Relaxed structures from a DFT study of gaseous BMe2(NEt2); name: (diethylamino)dimethylborane

They can include metastable forms and fragments. An ion may have rearranged or come apart. Learned potentials proposed many of the starting structures.

The neutral form of BMe2(NEt2) (1 B, 6 C, 16 H and 1 N atoms, singlet), relaxed in ωB97X-D3(BJ):
24
pbc="F F F"
B 0.575 -0.142 1.043
C 0.182 0.726 2.318
H -0.573 0.179 2.913
H 1.049 0.863 2.985
H -0.238 1.72 2.104
C 1.749 -1.203 1.202
H 1.719 -2.057 0.509
H 1.779 -1.603 2.228
H 2.72 -0.696 1.048
C -0.591 -1.992 -1.558
C 0.244 -0.725 -1.39
N -0.097 0.025 -0.181
C -1.204 0.963 -0.363
C -0.75 2.323 -0.889
H -0.413 -2.684 -0.721
H -1.668 -1.759 -1.577
H -0.34 -2.511 -2.497
H 1.313 -0.98 -1.368
H 0.108 -0.067 -2.266
H -1.936 0.517 -1.059
H -1.733 1.088 0.592
H -0.213 2.22 -1.846
H -0.068 2.805 -0.172
H -1.61 2.992 -1.054

The cation of BMe2(NEt2) (1 B, 6 C, 16 H and 1 N atoms, charge +1, doublet), relaxed in ωB97X-D3(BJ):
24
pbc="F F F"
B -0.134 -0.883 -0.771
C -1.355 -1.177 -1.692
H -2.128 -0.398 -1.735
H -1.028 -1.443 -2.71
H -1.831 -2.091 -1.285
C 1.261 -1.566 -0.858
H 1.785 -1.68 0.102
H 1.895 -0.906 -1.483
H 1.213 -2.535 -1.376
C 0.781 0.065 2.524
C -0.452 -0.338 1.702
N -0.348 0.126 0.327
C -0.572 1.527 0.023
C 0.257 2.003 -1.163
H 0.647 -0.306 3.55
H 0.899 1.157 2.569
H 1.698 -0.377 2.113
H -1.365 0.109 2.133
H -0.569 -1.432 1.69
H -0.388 2.119 0.932
H -1.657 1.611 -0.196
H 0.017 3.054 -1.377
H 0.038 1.424 -2.074
H 1.334 1.936 -0.945
